Relaxed structures from a DFT study of these cases:
- MoCl5 adsorbed on a full inhibitor layer of butanethiol (bound by BuSH + OH* → C4H9S* + H2O; 2.7 per nm²) on amorphous TiO2 with 4.1 OH per nm²
- the reaction [C4H9S]* + MoCl5 → Cl* + [C4H9S]MoCl4 at a full inhibitor layer of butanethiol (bound by BuSH + OH* → C4H9S* + H2O; 2.7 per nm²) on amorphous TiO2 with 4.1 OH per nm²
- the reaction MoCl5 → MoCl4* + Cl* at a full inhibitor layer of butanethiol (bound by BuSH + OH* → C4H9S* + H2O; 2.7 per nm²) on amorphous TiO2 with 4.1 OH per nm²
- the reaction O-H* + MoCl5 → O-MoCl4* + HCl at a full inhibitor layer of butanethiol (bound by BuSH + OH* → C4H9S* + H2O; 2.7 per nm²) on amorphous TiO2 with 4.1 OH per nm²
- MoCl5 adsorbed on a full inhibitor layer of butanethiol (bound by BuSH + OH* → C4H9S* + H2O; 2.7 per nm²), less one molecule per cell, on amorphous TiO2 with 4.1 OH per nm²
- the reaction [C4H9S]* + MoCl5 → Cl* + [C4H9S]MoCl4 at a full inhibitor layer of butanethiol (bound by BuSH + OH* → C4H9S* + H2O; 2.7 per nm²), less one molecule per cell, on amorphous TiO2 with 4.1 OH per nm²
- the reaction MoCl5 → MoCl4* + Cl* at a full inhibitor layer of butanethiol (bound by BuSH + OH* → C4H9S* + H2O; 2.7 per nm²), less one molecule per cell, on amorphous TiO2 with 4.1 OH per nm²
- the reaction O-H* + MoCl5 → O-MoCl4* + HCl at a full inhibitor layer of butanethiol (bound by BuSH + OH* → C4H9S* + H2O; 2.7 per nm²), less one molecule per cell, on amorphous TiO2 with 4.1 OH per nm²

They can include metastable forms and reference structures, such as a clean host or a free molecule. Learned potentials proposed many of the starting structures, and made any amorphous part.

A slab (C16Cl5H38MoO71S4Ti36, net moment 1 μB), relaxed in r2SCAN+rVV10 with the first 47 atoms held:
171
Lattice="13 0 0 -6.5 11.2583 0 0 0 30" pbc="T T F"
O 7.145 3.862 6
O -3.152 5.491 6.403
O 4.19 3.112 6.476
O 3.922 0.177 6.751
Ti 8.773 4.061 6.781
O -2.293 8.465 6.923
O 9.6 2.466 7.042
Ti 5.65 3.967 7.07
Ti -2.344 6.75 7.475
Ti 3.905 1.723 7.724
O 5.365 5.664 7.66
Ti -2.189 10.043 7.885
O -0.652 6.258 7.987
Ti 9.406 1.253 8.396
O 8.118 4.448 8.43
O 4.618 8.38 8.356
O 4.009 11.092 8.418
O 5.609 2.754 8.466
O 7.615 0.843 8.588
O 2.293 1.978 8.579
O -0.467 9.516 8.633
O -3.709 9.711 8.83
Ti 5.281 6.845 9.042
O 4.681 0.531 9.054
O -3.212 6.684 9.059
O 7.301 7.459 9.077
O 1.489 4.777 9.332
O 6.505 10.214 9.357
Ti 4.756 9.804 9.48
Ti 6.247 1.338 9.596
Ti 8.244 5.801 9.605
Ti 0.101 5.889 9.558
Ti -5.105 9.102 9.731
O 9.809 2.031 9.945
O 3.756 6.204 9.909
Ti 1.299 1.832 10.098
Ti 0.307 9.35 10.187
O 2.165 9.78 10.227
O -0.526 1.768 10.281
O 6.402 5.481 10.282
O 0.693 7.411 10.531
Ti 2.87 4.807 10.566
O -1.097 5.112 10.661
O 4.293 3.589 10.766
O 5.373 8.192 10.752
O -0.17 11.157 10.923
O 1.778 0.325 10.963
O 6.786 2.58 11.105
Ti 10.99 1.42 11.199
O 8.91 5.052 11.16
O 4.383 10.726 11.25
O 1.802 3.09 11.331
O -1.344 8.966 11.324
O -4.426 8.725 11.434
Ti 5.797 4.266 11.457
Ti -2.442 4.938 11.839
Ti 2.684 10.121 11.943
O 1.939 5.518 12.1
O 8.814 0.701 12.216
O 10.684 3.047 12.165
O 4.638 5.6 12.326
Ti 1.529 7.311 12.286
O 3.136 8.15 12.338
Ti -2.861 8.566 12.289
Ti 5.089 7.519 12.37
O 0.953 9.343 12.446
O -2.403 6.766 12.507
Ti 2.203 0.111 12.727
Ti 7.495 1.846 12.697
Ti -0.723 10.41 12.674
O -2.68 10.554 12.73
O 6.814 6.944 12.943
O 11.921 1.189 13.07
Ti 1.884 3.426 13.207
O 6.237 3.95 13.376
O 5.574 9.029 13.354
O 6.285 0.756 13.469
O 2.292 1.685 13.546
O -5.504 10.38 13.653
O -2.132 4.76 13.782
Ti -1.457 2.97 13.889
O 0.569 6.92 13.902
Ti 7.348 8.335 13.937
O 0.276 3.604 13.967
H 0.283 5.997 13.999
O -3.721 8.193 14.028
Ti 5.526 10.831 13.951
O 8.318 2.695 14.127
O 3.641 10.478 14.141
Ti 4.732 5.051 14.159
O -1.04 9.331 14.162
O 3.192 4.125 14.26
Ti -2.86 6.449 14.4
O 4.358 6.82 14.521
H 7.26 0.33 14.898
Ti 7.441 4.285 15.046
O 8.614 5.618 14.993
Ti -0.251 8.254 15.347
O 10.689 2.427 15.373
O 8.025 0.345 15.506
O -1.582 6.896 15.515
O 1.49 8.913 15.478
H 4.432 2.092 15.644
O 5.926 5.114 15.639
O 6.738 7.978 15.571
Ti 2.871 9.993 15.737
H 2.019 1.497 15.86
Ti 8.988 1.971 15.868
H -4.862 10.188 15.952
H -2.658 10.976 16.046
S 12.579 0.183 16.082
H 1.95 6.73 16.229
Ti 5.111 7.326 16.161
H 1.212 4.316 16.307
O 4.077 8.741 16.406
O 8.02 3.294 16.531
C 4.562 1.656 16.64
C 2.162 0.874 16.745
H -0.052 5.468 16.696
C -5.26 10.921 16.651
C 3.631 0.465 16.822
H 5.609 1.359 16.752
C 0.886 5.033 17.067
C 1.892 6.17 17.166
H -2.947 8.282 17.191
H 4.361 2.44 17.375
S 3.592 5.578 17.41
H -0.327 2.569 17.476
S -0.646 8.95 17.52
S 9.774 0.373 17.639
H 1.891 1.488 17.61
H -5.408 10.423 17.612
H -2.663 11.23 17.776
H 7.357 0.266 17.906
H -1.459 3.838 17.915
H 1.649 6.87 17.97
H -1.73 6.247 18.074
C -2.28 8.322 18.055
C -0.545 3.327 18.232
H 8.808 6.314 18.303
C 0.605 4.311 18.376
Cl 6.11 7.358 18.391
C 8.205 0.191 18.589
H 1.507 3.786 18.703
H -2.674 9.076 18.742
C -2.192 6.973 18.75
Cl 6.094 4.212 18.908
H 1.71 10.434 18.992
H -0.76 2.811 19.17
H 0.379 5.048 19.155
C -3.566 6.473 19.187
H 8.185 2.227 19.298
H 9.891 4.361 19.414
Mo 4.564 5.759 19.629
H -1.53 7.06 19.619
C 8.112 1.214 19.709
H 5.965 1.286 19.8
H -4.066 7.253 19.773
Cl 3.18 7.589 19.919
C 9.502 5.192 20.007
H 8.959 1.088 20.391
H 8.512 4.909 20.37
C 6.799 1.065 20.476
Cl 3.327 4.219 20.709
H 6.678 0.02 20.784
H -2.845 5.316 20.875
H 6.852 3.021 21.413
Cl 5.768 6.43 21.477
C 6.736 1.973 21.697
H 5.782 1.874 22.217
H 7.531 1.729 22.405

A slab (C12ClH29O71S3Ti36), relaxed in r2SCAN+rVV10 with the first 47 atoms held:
152
Lattice="13 0 0 -6.5 11.2583 0 0 0 30" pbc="T T F"
O 7.145 3.862 6
O -3.152 5.491 6.403
O 4.19 3.112 6.476
O 3.922 0.177 6.751
Ti 8.773 4.061 6.781
O -2.293 8.465 6.923
O 9.6 2.466 7.042
Ti 5.65 3.967 7.07
Ti -2.344 6.75 7.475
Ti 3.905 1.723 7.724
O 5.365 5.664 7.66
Ti -2.189 10.043 7.885
O -0.652 6.258 7.987
Ti 9.406 1.253 8.396
O 8.118 4.448 8.43
O 4.618 8.38 8.356
O 4.009 11.092 8.418
O 5.609 2.754 8.466
O 7.615 0.843 8.588
O 2.293 1.978 8.579
O -0.467 9.516 8.633
O -3.709 9.711 8.83
Ti 5.281 6.845 9.042
O 4.681 0.531 9.054
O -3.212 6.684 9.059
O 7.301 7.459 9.077
O 1.489 4.777 9.332
O 6.505 10.214 9.357
Ti 4.756 9.804 9.48
Ti 6.247 1.338 9.596
Ti 8.244 5.801 9.605
Ti 0.101 5.889 9.558
Ti -5.105 9.102 9.731
O 9.809 2.031 9.945
O 3.756 6.204 9.909
Ti 1.299 1.832 10.098
Ti 0.307 9.35 10.187
O 2.165 9.78 10.227
O -0.526 1.768 10.281
O 6.402 5.481 10.282
O 0.693 7.411 10.531
Ti 2.87 4.807 10.566
O -1.097 5.112 10.661
O 4.293 3.589 10.766
O 5.373 8.192 10.752
O -0.17 11.157 10.923
O 1.778 0.325 10.963
O 6.789 2.587 11.082
Ti 10.99 1.411 11.196
O 8.91 5.045 11.157
O 1.802 3.088 11.333
O -1.339 8.961 11.345
O 4.387 10.716 11.251
Ti 5.797 4.265 11.449
O -4.43 8.721 11.431
Ti -2.443 4.924 11.835
Ti 2.681 10.13 11.945
O 1.949 5.518 12.102
O 8.812 0.707 12.197
O 10.695 3.037 12.161
O 4.653 5.629 12.33
Ti 1.539 7.311 12.286
O 3.148 8.155 12.347
Ti -2.871 8.552 12.286
Ti 5.089 7.539 12.377
O 0.961 9.345 12.45
O -2.408 6.755 12.506
Ti 2.193 0.084 12.726
Ti 7.48 1.843 12.673
Ti -0.724 10.396 12.687
O -2.686 10.524 12.761
O 6.816 6.956 12.982
O 11.916 1.173 13.065
Ti 1.878 3.406 13.209
O 6.237 3.938 13.344
O 5.554 9.006 13.446
O 6.264 0.768 13.452
O 2.264 1.658 13.542
O -5.522 10.356 13.649
O -2.141 4.742 13.776
Ti -1.453 2.954 13.892
O 0.581 6.947 13.893
O 0.274 3.603 13.973
H 0.306 6.023 14.009
O -3.716 8.188 14.034
Ti 7.353 8.326 13.991
Ti 5.514 10.839 13.986
O 8.312 2.691 14.098
Ti 4.722 5.037 14.148
O 3.623 10.507 14.138
O 3.21 4.079 14.248
O -0.974 9.369 14.216
Ti -2.848 6.43 14.396
O 4.299 6.788 14.586
H 7.224 0.325 14.879
Ti 7.43 4.276 15.011
O 8.604 5.613 14.971
O 10.667 2.42 15.365
Ti -0.234 8.251 15.398
O 7.993 0.334 15.483
O -1.547 6.865 15.486
O 5.893 5.049 15.613
O 1.516 8.841 15.62
H 4.545 2.206 15.725
O 6.8 7.959 15.665
Ti 2.863 9.996 15.747
Ti 8.961 1.961 15.835
H 2.117 1.645 15.873
H -4.781 10.369 15.873
S 12.645 0.335 16.062
Ti 5.123 7.386 16.127
H -2.57 11.108 16.154
O 4.198 8.893 16.354
O 7.993 3.284 16.498
C -5.189 11.062 16.607
C 4.637 1.792 16.734
C 2.221 1.018 16.76
H -3.068 8.492 16.828
C 3.687 0.613 16.904
H 5.675 1.482 16.881
H 4.425 2.597 17.443
H 8.378 6.664 17.529
S -0.799 8.926 17.54
H -5.325 10.518 17.544
S 9.732 0.39 17.635
H 1.901 1.623 17.613
C -2.551 8.449 17.789
H 0.863 11.142 17.82
H 3.853 0.139 17.876
H -2.173 6.336 17.863
Cl 4.875 6.437 18.14
C -2.719 7.086 18.441
H -2.981 9.228 18.423
C 8.141 0.153 18.537
C 8.809 6.688 18.536
H 7.603 2.233 18.669
H 9.159 4.553 18.668
H 8.252 7.456 19.084
H 7.563 5.052 19.225
C 8.617 5.334 19.207
H 1.801 10.549 19.188
C 7.732 1.378 19.339
H 5.67 0.779 19.384
H -2.267 7.104 19.439
H 8.527 1.649 20.041
C 6.428 1.132 20.092
H 5.742 3.188 20.073
H 8.984 5.349 20.236
H 6.568 0.324 20.816
C 5.931 2.389 20.794
H 5.005 2.203 21.339
H 6.671 2.759 21.508

A slab (C12Cl5H30MoO72S3Ti36, net moment 1 μB), relaxed in r2SCAN+rVV10 with the first 47 atoms held:
159
Lattice="13 0 0 -6.5 11.2583 0 0 0 30" pbc="T T F"
O 7.145 3.862 6
O -3.152 5.491 6.403
O 4.19 3.112 6.476
O 3.922 0.177 6.751
Ti 8.773 4.061 6.781
O -2.293 8.465 6.923
O 9.6 2.466 7.042
Ti 5.65 3.967 7.07
Ti -2.344 6.75 7.475
Ti 3.905 1.723 7.724
O 5.365 5.664 7.66
Ti -2.189 10.043 7.885
O -0.652 6.258 7.987
Ti 9.406 1.253 8.396
O 8.118 4.448 8.43
O 4.618 8.38 8.356
O 4.009 11.092 8.418
O 5.609 2.754 8.466
O 7.615 0.843 8.588
O 2.293 1.978 8.579
O -0.467 9.516 8.633
O -3.709 9.711 8.83
Ti 5.281 6.845 9.042
O 4.681 0.531 9.054
O -3.212 6.684 9.059
O 7.301 7.459 9.077
O 1.489 4.777 9.332
O 6.505 10.214 9.357
Ti 4.756 9.804 9.48
Ti 6.247 1.338 9.596
Ti 8.244 5.801 9.605
Ti 0.101 5.889 9.558
Ti -5.105 9.102 9.731
O 9.809 2.031 9.945
O 3.756 6.204 9.909
Ti 1.299 1.832 10.098
Ti 0.307 9.35 10.187
O 2.165 9.78 10.227
O -0.526 1.768 10.281
O 6.402 5.481 10.282
O 0.693 7.411 10.531
Ti 2.87 4.807 10.566
O -1.097 5.112 10.661
O 4.293 3.589 10.766
O 5.373 8.192 10.752
O -0.17 11.157 10.923
O 1.778 0.325 10.963
O 6.777 2.561 11.091
Ti 10.992 1.426 11.204
O 8.893 5.031 11.152
O 1.803 3.079 11.348
O -1.387 8.991 11.25
O 4.377 10.724 11.272
O -4.388 8.782 11.428
Ti 5.803 4.262 11.452
Ti -2.457 4.938 11.828
Ti 2.666 10.126 11.937
O 1.955 5.53 12.094
O 8.767 0.699 12.207
O 10.683 3.048 12.155
O 4.669 5.603 12.349
Ti 1.524 7.302 12.286
Ti -2.832 8.575 12.319
Ti 5.079 7.519 12.376
O 3.121 8.16 12.355
O 0.926 9.346 12.415
O -2.46 6.765 12.491
Ti -0.741 10.419 12.613
Ti 2.158 0.065 12.718
Ti 7.448 1.838 12.705
O -2.679 10.599 12.762
O 6.793 6.984 12.979
O 11.91 1.193 13.08
Ti 1.868 3.365 13.226
O 6.289 3.898 13.329
O 6.248 0.723 13.48
O 5.453 8.987 13.488
O 2.159 1.615 13.595
O -5.593 10.335 13.595
O -2.179 4.766 13.764
Ti -1.455 2.993 13.887
O 0.534 6.867 13.88
O -1.149 9.05 13.907
O 0.27 3.668 13.983
H 0.289 5.932 13.987
O -3.788 8.186 14.04
Ti 7.3 8.343 14.031
Ti 5.458 10.828 13.968
O 8.333 2.624 14.145
O 3.225 4.02 14.232
Ti 4.737 4.989 14.181
O 3.576 10.583 14.223
Ti -2.945 6.441 14.39
O 4.298 6.724 14.619
O 8.529 5.605 14.971
H 7.075 0.37 15.065
Ti 7.443 4.198 15.06
Ti -0.318 8.193 15.231
O 1.342 9.002 15.313
O 10.725 2.499 15.382
O -1.665 6.874 15.51
H -4.503 10.988 15.535
O 7.852 0.391 15.649
O 5.856 4.824 15.654
O 6.73 7.982 15.686
Ti 9.022 1.921 15.839
Ti 2.703 10.086 15.785
S 12.692 0.138 16.083
Ti 4.999 7.506 16.138
H 3.984 1.112 16.207
H 1.713 2.137 16.303
O 3.98 8.945 16.449
C 1.478 0.01 16.451
O 8.107 3.253 16.548
H 0.251 4.65 16.541
O 9.81 0.446 16.913
C 1.996 1.333 16.991
Cl -1.263 9.523 16.962
H 10.765 0.463 17.108
H 3.713 3.489 17.064
C 3.509 1.331 17.173
H -4.903 10.453 17.169
H -1.192 5.369 17.271
C -0.13 5.169 17.426
S 0.685 6.797 17.398
H -0.624 2.553 17.725
C 4.01 2.661 17.713
H 3.798 0.52 17.849
H 5.099 2.683 17.794
H 1.512 1.551 17.948
S 4.873 6.281 18.07
H 6.736 8.609 18.33
Cl 1.564 9.756 18.448
H -1.852 3.438 18.607
H 3.603 2.86 18.708
C -0.806 3.11 18.651
C 0.091 4.346 18.683
H 1.144 4.054 18.762
H 5.644 9.882 18.853
Cl -2.144 7.107 19.009
H 3.719 8.211 18.968
Mo -0.187 8.301 19.015
C 6.341 9.118 19.218
C 4.391 7.463 19.391
H -4.982 10.509 19.375
H -0.144 4.942 19.569
H 11.756 1.32 19.802
H 0.433 1.854 19.921
C -0.601 2.201 19.855
C -5.513 9.771 19.982
H 3.822 6.862 20.102
C 5.581 8.117 20.078
Cl -1.306 10.002 20.141
H -4.78 9.027 20.302
H 6.268 7.343 20.438
H -0.831 2.725 20.786
Cl 0.827 7.455 20.817
H -5.879 10.285 20.874
H 5.198 8.632 20.968

A slab (C12H30O72S3Ti36), relaxed in r2SCAN+rVV10 with the first 47 atoms held:
153
Lattice="13 0 0 -6.5 11.2583 0 0 0 27.5" pbc="T T F"
O 7.145 3.862 6
O -3.152 5.491 6.403
O 4.19 3.112 6.476
O 3.922 0.177 6.751
Ti 8.773 4.061 6.781
O -2.293 8.465 6.923
O 9.6 2.466 7.042
Ti 5.65 3.967 7.069
Ti -2.344 6.75 7.476
Ti 3.905 1.723 7.724
O 5.365 5.664 7.66
Ti -2.189 10.043 7.885
O -0.652 6.258 7.987
Ti 9.406 1.253 8.396
O 8.118 4.448 8.43
O 4.618 8.38 8.356
O 4.009 11.092 8.418
O 5.609 2.754 8.466
O 7.615 0.843 8.588
O 2.293 1.978 8.579
O -0.467 9.516 8.633
O -3.709 9.711 8.83
Ti 5.281 6.845 9.042
O 4.681 0.531 9.054
O -3.212 6.684 9.059
O 7.301 7.459 9.077
O 1.489 4.777 9.332
O 6.505 10.214 9.357
Ti 4.756 9.804 9.48
Ti 6.247 1.338 9.596
Ti 8.244 5.801 9.605
Ti 0.101 5.889 9.558
Ti -5.105 9.102 9.731
O 9.809 2.031 9.945
O 3.756 6.204 9.909
Ti 1.299 1.832 10.098
Ti 0.307 9.35 10.187
O 2.165 9.78 10.227
O -0.526 1.768 10.281
O 6.402 5.481 10.282
O 0.693 7.411 10.531
Ti 2.87 4.807 10.566
O -1.097 5.112 10.661
O 4.293 3.589 10.766
O 5.373 8.192 10.752
O -0.17 11.157 10.923
O 1.778 0.325 10.963
O 6.775 2.568 11.092
Ti 10.988 1.439 11.207
O 8.91 5.045 11.157
O -1.376 8.981 11.285
O 4.387 10.731 11.272
O 1.81 3.073 11.351
Ti 5.803 4.259 11.449
O -4.387 8.792 11.426
Ti -2.449 4.967 11.851
Ti 2.669 10.148 11.932
O 1.972 5.527 12.089
O 8.781 0.719 12.185
O 10.699 3.074 12.165
Ti 1.554 7.306 12.228
O 4.665 5.6 12.344
O 3.145 8.154 12.32
Ti -2.838 8.588 12.342
Ti 5.068 7.512 12.366
O 0.964 9.312 12.442
O -2.468 6.775 12.534
Ti 2.144 0.039 12.714
Ti 7.425 1.812 12.695
Ti -0.731 10.32 12.712
O -2.705 10.588 12.781
O 6.776 6.974 12.999
O 11.892 1.197 13.086
Ti 1.869 3.327 13.224
O 6.277 3.9 13.33
O 6.265 0.694 13.501
O 5.423 8.976 13.501
O 2.127 1.583 13.612
O -5.637 10.322 13.587
O -2.191 4.783 13.816
O 0.465 6.78 13.758
Ti -1.465 3.023 13.901
H 0.437 5.821 13.933
O -1.135 9.042 13.949
Ti 5.46 10.83 13.942
O 0.269 3.691 13.96
O -3.84 8.198 14.048
O 8.317 2.62 14.141
Ti 7.252 8.327 14.06
O 3.528 10.559 14.142
O 3.235 3.982 14.218
Ti 4.722 4.983 14.174
Ti -2.982 6.477 14.429
O 4.251 6.716 14.603
H 7.067 0.414 15.016
Ti 7.422 4.206 15.048
O 8.485 5.63 14.973
Ti -0.156 7.903 15.223
O 10.722 2.464 15.387
O 1.214 9.092 15.45
O 7.814 0.424 15.647
O 5.836 4.821 15.65
O -1.807 7.027 15.608
H -4.638 10.581 15.591
O 6.645 7.983 15.716
Ti 2.678 10.13 15.704
Ti 9.002 1.939 15.827
H 3.984 0.424 15.91
S 12.677 0.196 16.063
Ti 4.904 7.51 16.131
H 1.968 1.818 16.253
H -0.081 4.537 16.407
O 3.861 8.944 16.44
O 8.105 3.273 16.544
C -5.097 11.014 16.48
H 4.262 2.8 16.716
O 9.746 0.392 16.91
C 3.687 0.72 16.924
C 2.182 0.985 16.929
S 0.808 6.688 16.966
H 10.7 0.377 17.115
H -5.134 10.24 17.248
H 5.558 1.761 17.315
C -0.186 5.192 17.277
H -1.233 5.493 17.34
C 4.482 1.944 17.357
H -2.585 11.126 17.575
H 1.854 1.294 17.927
H -0.496 2.545 17.884
S 4.728 6.233 18.023
H 4.237 2.235 18.382
H 6.164 8.773 18.364
H 1.303 4.176 18.455
C 0.246 4.455 18.533
C -0.608 3.21 18.748
H -1.665 3.501 18.772
H 3.246 7.987 18.785
H 4.953 9.934 18.876
C 5.7 9.225 19.25
C 3.97 7.34 19.279
H 0.16 5.122 19.397
H -5.771 10.757 19.474
H 3.42 6.671 19.943
H 0.793 2.154 20.027
C -0.255 2.466 20.028
C 5.003 8.141 20.06
C 6.768 9.955 20.053
H -0.867 1.571 20.152
H 7.558 9.267 20.365
H 5.749 7.458 20.479
H -0.407 3.099 20.904
H 4.491 8.606 20.911
H 6.346 10.404 20.955

A slab (C12H30O72S3Ti36), relaxed in r2SCAN+rVV10 with the first 47 atoms held:
153
Lattice="13 0 0 -6.5 11.2583 0 0 0 27.5" pbc="T T F"
O 7.145 3.862 6
O -3.152 5.491 6.403
O 4.19 3.112 6.476
O 3.922 0.177 6.751
Ti 8.773 4.061 6.781
O -2.293 8.465 6.923
O 9.6 2.466 7.042
Ti 5.65 3.967 7.069
Ti -2.344 6.75 7.476
Ti 3.905 1.723 7.724
O 5.365 5.664 7.66
Ti -2.189 10.043 7.885
O -0.652 6.258 7.987
Ti 9.406 1.253 8.396
O 8.118 4.448 8.43
O 4.618 8.38 8.356
O 4.009 11.092 8.418
O 5.609 2.754 8.466
O 7.615 0.843 8.588
O 2.293 1.978 8.579
O -0.467 9.516 8.633
O -3.709 9.711 8.83
Ti 5.281 6.845 9.042
O 4.681 0.531 9.054
O -3.212 6.684 9.059
O 7.301 7.459 9.077
O 1.489 4.777 9.332
O 6.505 10.214 9.357
Ti 4.756 9.804 9.48
Ti 6.247 1.338 9.596
Ti 8.244 5.801 9.605
Ti 0.101 5.889 9.558
Ti -5.105 9.102 9.731
O 9.809 2.031 9.945
O 3.756 6.204 9.909
Ti 1.299 1.832 10.098
Ti 0.307 9.35 10.187
O 2.165 9.78 10.227
O -0.526 1.768 10.281
O 6.402 5.481 10.282
O 0.693 7.411 10.531
Ti 2.87 4.807 10.566
O -1.097 5.112 10.661
O 4.293 3.589 10.766
O 5.373 8.192 10.752
O -0.17 11.157 10.923
O 1.778 0.325 10.963
O 6.786 2.58 11.073
Ti 10.99 1.418 11.195
O 8.91 5.043 11.156
O 1.805 3.086 11.332
O -1.358 8.969 11.327
O 4.382 10.724 11.255
O -4.424 8.724 11.429
Ti 5.802 4.264 11.451
Ti -2.442 4.931 11.837
Ti 2.673 10.133 11.942
O 1.962 5.518 12.105
O 8.778 0.703 12.195
O 10.694 3.039 12.167
O 4.678 5.623 12.34
Ti 1.536 7.311 12.288
Ti -2.874 8.56 12.301
Ti 5.088 7.535 12.384
O 3.143 8.159 12.352
O 0.949 9.343 12.441
O -2.426 6.761 12.511
Ti 2.182 0.098 12.726
Ti 7.446 1.838 12.676
Ti -0.74 10.397 12.665
O -2.702 10.545 12.746
O 6.811 6.972 13.003
O 11.937 1.174 13.066
Ti 1.899 3.418 13.206
O 6.284 3.915 13.33
O 6.221 0.77 13.445
O 5.529 9.012 13.474
O 2.267 1.665 13.551
O -5.539 10.361 13.651
O -2.125 4.757 13.776
Ti -1.439 2.975 13.889
O 0.556 6.921 13.876
O 0.293 3.621 13.954
H 0.279 5.996 13.976
O -3.737 8.188 14.05
Ti 7.336 8.332 14.032
Ti 5.524 10.848 13.98
O 8.336 2.635 14.112
O -1.046 9.313 14.146
O 3.609 10.541 14.126
O 3.235 4.088 14.248
Ti 4.756 5.037 14.173
Ti -2.864 6.434 14.406
O 4.315 6.791 14.571
H 7.08 0.332 14.962
Ti 7.47 4.221 15.035
O 8.611 5.594 14.988
O 10.702 2.435 15.359
Ti -0.266 8.255 15.36
O 7.874 0.328 15.527
O -1.571 6.872 15.511
O 1.481 8.868 15.487
O 5.928 4.947 15.62
H 4.57 2.306 15.696
O 6.769 7.978 15.7
Ti 2.784 10.071 15.697
Ti 8.988 1.891 15.792
H -4.677 10.465 15.799
H 2.14 1.744 15.923
S 12.71 0.32 16.08
Ti 5.027 7.509 16.117
H -2.5 11.213 16.141
H 0.134 4.822 16.328
O 4.077 8.988 16.443
O 8.079 3.219 16.515
C -5.095 11.101 16.579
C 4.672 1.91 16.711
C 2.274 1.079 16.779
H -3.045 8.638 16.823
O 9.74 0.376 16.904
C 3.753 0.711 16.896
H 5.714 1.628 16.871
H 1.854 6.678 16.858
H 10.687 0.396 17.135
H 0.237 3.282 17.174
H 2.478 4.35 17.236
C 0.318 4.363 17.303
H 4.439 2.722 17.406
H 8.419 6.843 17.534
S -0.758 9.07 17.469
H -5.188 10.5 17.486
H 1.947 1.634 17.663
C 1.679 4.778 17.849
C -2.504 8.6 17.771
H 3.948 0.242 17.864
C 1.821 6.295 17.887
H -2.129 6.49 17.852
H -0.487 4.686 17.968
S 4.627 6.22 17.978
H 0.928 6.734 18.349
C -2.668 7.242 18.434
H -2.915 9.386 18.41
C 8.861 6.843 18.537
H 9.201 4.707 18.603
C 3.027 6.826 18.648
H 3.038 7.916 18.649
H 1.815 4.373 18.859
H 8.311 7.6 19.109
H 7.624 5.194 19.217
C 8.678 5.475 19.177
H -2.21 7.264 19.428
H 3.004 6.483 19.685
H 9.073 5.461 20.196
